Relaxed structures: Cmcm CaAg(010) on Fm-3m TaN(100)

5 cells of CaAg(010) on 10 of TaN(100), with [10-1] along [011]; the film is strained by +3.5% and −0.4% in the plane and −1.4% along its normal. The learned potential PET-MAD placed the film on the substrate, for up to three pairs of terminations. DFT then relaxed up to 6 Å on each side of the interface, with the rest of the substrate held and the rest of the film rigid, and the same atoms of each slab alone.

The interface (30 Ag, 30 Ca, 60 N and 60 Ta atoms), relaxed in r2SCAN+rVV10:
180
Lattice="6.2063 0 0 0 15.5158 0 0 0 40.96" pbc="T T F"
N 2.826 3.003 6.61
N 5.929 3.003 6.61
N 2.826 6.106 6.61
N 5.929 6.106 6.61
N 2.826 9.209 6.61
N 5.929 9.209 6.61
N 2.826 12.312 6.61
N 5.929 12.312 6.61
N 2.826 15.415 6.61
N 5.929 15.415 6.61
Ta 1.272 1.448 6.971
Ta 4.376 1.448 6.971
Ta 1.272 4.551 6.971
Ta 4.376 4.551 6.971
Ta 1.272 7.654 6.971
Ta 4.376 7.654 6.971
Ta 1.272 10.757 6.971
Ta 4.376 10.757 6.971
Ta 1.272 13.86 6.971
Ta 4.376 13.86 6.971
Ta 2.865 3.025 8.896
Ta 5.969 3.025 8.896
Ta 2.865 6.128 8.896
Ta 5.969 6.128 8.896
Ta 2.865 9.231 8.896
Ta 5.969 9.231 8.896
Ta 2.865 12.334 8.896
Ta 5.969 12.334 8.896
Ta 2.865 15.437 8.896
Ta 5.969 15.437 8.896
N 1.314 1.476 9.147
N 4.418 1.476 9.147
N 1.314 4.58 9.147
N 4.418 4.58 9.147
N 1.314 7.683 9.147
N 4.418 7.683 9.147
N 1.314 10.786 9.147
N 4.418 10.786 9.147
N 1.314 13.889 9.147
N 4.418 13.889 9.147
N 2.802 3.011 11.151
N 5.905 3.011 11.151
N 2.802 6.114 11.151
N 5.905 6.114 11.151
N 2.802 9.217 11.151
N 5.905 9.217 11.151
N 2.802 12.32 11.151
N 5.905 12.32 11.151
N 2.802 15.423 11.151
N 5.905 15.423 11.151
Ta 1.259 1.462 11.362
Ta 4.362 1.462 11.362
Ta 1.259 4.565 11.362
Ta 4.362 4.565 11.362
Ta 1.259 7.668 11.362
Ta 4.362 7.668 11.362
Ta 1.259 10.771 11.362
Ta 4.362 10.771 11.362
Ta 1.259 13.874 11.362
Ta 4.362 13.874 11.362
Ta 5.937 2.95 13.349
Ta 3.018 3.143 13.353
Ta 3.012 6.003 13.359
Ta 6.076 6.261 13.365
Ta 6.12 9.133 13.38
Ta 2.806 9.302 13.377
Ta 2.972 12.287 13.372
Ta 5.762 12.356 13.364
Ta 2.662 15.445 13.362
Ta 6.051 15.5 13.379
N 1.307 4.56 13.523
N 1.272 13.75 13.513
N 4.365 1.398 13.59
N 1.386 1.623 13.597
N 4.631 4.622 13.636
N 1.516 7.611 13.583
N 4.402 7.72 13.569
N 4.487 10.637 13.592
N 1.26 10.892 13.562
N 4.365 14.04 13.576
N 5.91 2.948 15.625
N 2.94 3.087 15.632
N 2.885 5.972 15.601
N 6.044 6.248 15.604
N 6.086 9.137 15.648
N 2.833 9.365 15.633
N 2.961 12.231 15.583
N 5.873 12.466 15.595
N 6.016 15.417 15.648
N 2.726 15.465 15.592
Ta 1.254 4.501 15.71
Ta 1.353 13.778 15.712
Ta 4.357 1.402 15.815
Ta 1.32 1.572 15.82
Ta 4.562 4.615 15.843
Ta 1.512 7.658 15.792
Ta 4.336 7.687 15.784
Ta 4.555 10.741 15.809
Ta 1.25 10.912 15.786
Ta 4.305 13.962 15.807
Ta 5.892 0.027 17.784
Ta 2.866 2.98 17.778
Ta 5.886 3.031 17.849
Ta 5.992 5.919 17.778
Ta 3.017 6.254 17.794
Ta 3.115 9.189 17.838
Ta 5.905 9.336 17.839
Ta 5.983 12.186 17.805
Ta 2.856 12.54 17.761
N 1.249 13.966 17.832
Ta 2.952 15.47 17.823
N 1.404 4.559 17.867
N 1.336 7.686 17.898
N 4.64 7.627 18.041
N 1.452 10.759 17.951
N 1.306 1.465 18.06
N 4.346 4.555 18.139
N 4.34 10.885 18.068
N 4.523 13.894 18.059
N 4.405 1.521 18.159
Ca 0.827 7.556 20.266
Ca 1.32 1.449 20.442
Ca 2.039 10.822 20.357
Ca 4.795 13.769 20.44
Ca 4.08 4.659 20.519
Ag 3.785 7.966 20.58
Ag 1.785 13.885 20.641
Ag 0.872 4.495 20.666
Ag 5.283 10.451 20.713
Ag 4.421 1.441 20.775
Ag 2.624 3.013 22.603
Ag 5.327 6.441 22.597
Ag 3.569 12.214 22.617
Ag 6.203 15.398 22.591
Ag 0.991 9.136 22.746
Ca 5.718 3.05 23.281
Ca 2.118 6.063 23.286
Ca 4.176 9.255 23.314
Ca 0.505 12.331 23.264
Ca 3.104 15.403 23.269
Ca 2.522 3.02 25.719
Ca 5.005 6.123 25.719
Ca 1.281 9.226 25.719
Ca 3.764 12.329 25.719
Ca 0.04 15.432 25.719
Ag 5.626 3.021 26.485
Ag 1.903 6.125 26.485
Ag 4.385 9.228 26.485
Ag 0.661 12.331 26.485
Ag 3.144 15.434 26.485
Ag 1.28 1.47 28.097
Ag 3.763 4.573 28.097
Ag 0.039 7.676 28.097
Ag 2.521 10.779 28.097
Ag 5.004 13.882 28.097
Ca 4.382 1.468 28.863
Ca 0.658 4.572 28.863
Ca 3.14 7.675 28.863
Ca 5.623 10.778 28.863
Ca 1.899 13.881 28.863
Ca 1.282 1.464 31.25
Ca 3.765 4.567 31.25
Ca 0.041 7.67 31.25
Ca 2.523 10.773 31.25
Ca 5.006 13.877 31.25
Ag 4.389 1.468 32.002
Ag 0.665 4.571 32.002
Ag 3.147 7.674 32.002
Ag 5.63 10.777 32.002
Ag 1.906 13.88 32.002
Ag 2.525 3.017 33.584
Ag 5.008 6.12 33.584
Ag 1.284 9.223 33.584
Ag 3.766 12.326 33.584
Ag 0.043 15.43 33.584
Ca 5.626 3.018 34.34
Ca 1.902 6.121 34.34
Ca 4.385 9.224 34.34
Ca 0.661 12.327 34.34
Ca 3.143 15.43 34.34

The strained slab of Cmcm CaAg(010) alone (30 Ag and 30 Ca atoms), relaxed in r2SCAN+rVV10:
60
Lattice="6.2063 0 0 0 15.5158 0 0 0 28" pbc="T T F"
Ca 1.308 1.463 6.973
Ca 3.791 4.566 6.973
Ca 0.067 7.669 6.973
Ca 2.549 10.772 6.973
Ca 5.032 13.875 6.973
Ag 4.411 1.463 7.702
Ag 0.687 4.566 7.702
Ag 3.17 7.669 7.702
Ag 5.653 10.772 7.702
Ag 1.929 13.876 7.702
Ag 2.549 3.015 9.272
Ag 5.032 6.118 9.272
Ag 1.308 9.221 9.272
Ag 3.791 12.324 9.272
Ag 0.067 15.428 9.272
Ca 5.651 3.015 10.045
Ca 1.928 6.118 10.045
Ca 4.41 9.221 10.045
Ca 0.686 12.324 10.045
Ca 3.169 15.427 10.045
Ca 2.546 3.016 12.428
Ca 5.028 6.12 12.428
Ca 1.305 9.223 12.428
Ca 3.787 12.326 12.428
Ca 0.063 15.429 12.428
Ag 5.65 3.018 13.194
Ag 1.926 6.121 13.194
Ag 4.409 9.224 13.194
Ag 0.685 12.328 13.194
Ag 3.167 15.431 13.194
Ag 1.304 1.466 14.806
Ag 3.786 4.569 14.806
Ag 0.062 7.673 14.806
Ag 2.545 10.776 14.806
Ag 5.027 13.879 14.806
Ca 4.405 1.465 15.572
Ca 0.681 4.568 15.572
Ca 3.164 7.671 15.572
Ca 5.646 10.775 15.572
Ca 1.923 13.878 15.572
Ca 1.306 1.461 17.959
Ca 3.788 4.564 17.959
Ca 0.065 7.667 17.959
Ca 2.547 10.77 17.959
Ca 5.03 13.873 17.959
Ag 4.412 1.464 18.711
Ag 0.688 4.567 18.711
Ag 3.171 7.671 18.711
Ag 5.654 10.774 18.711
Ag 1.93 13.877 18.711
Ag 2.549 3.014 20.293
Ag 5.031 6.117 20.293
Ag 1.307 9.22 20.293
Ag 3.79 12.323 20.293
Ag 0.066 15.426 20.293
Ca 5.649 3.014 21.049
Ca 1.926 6.117 21.049
Ca 4.408 9.22 21.049
Ca 0.684 12.324 21.049
Ca 3.167 15.427 21.049
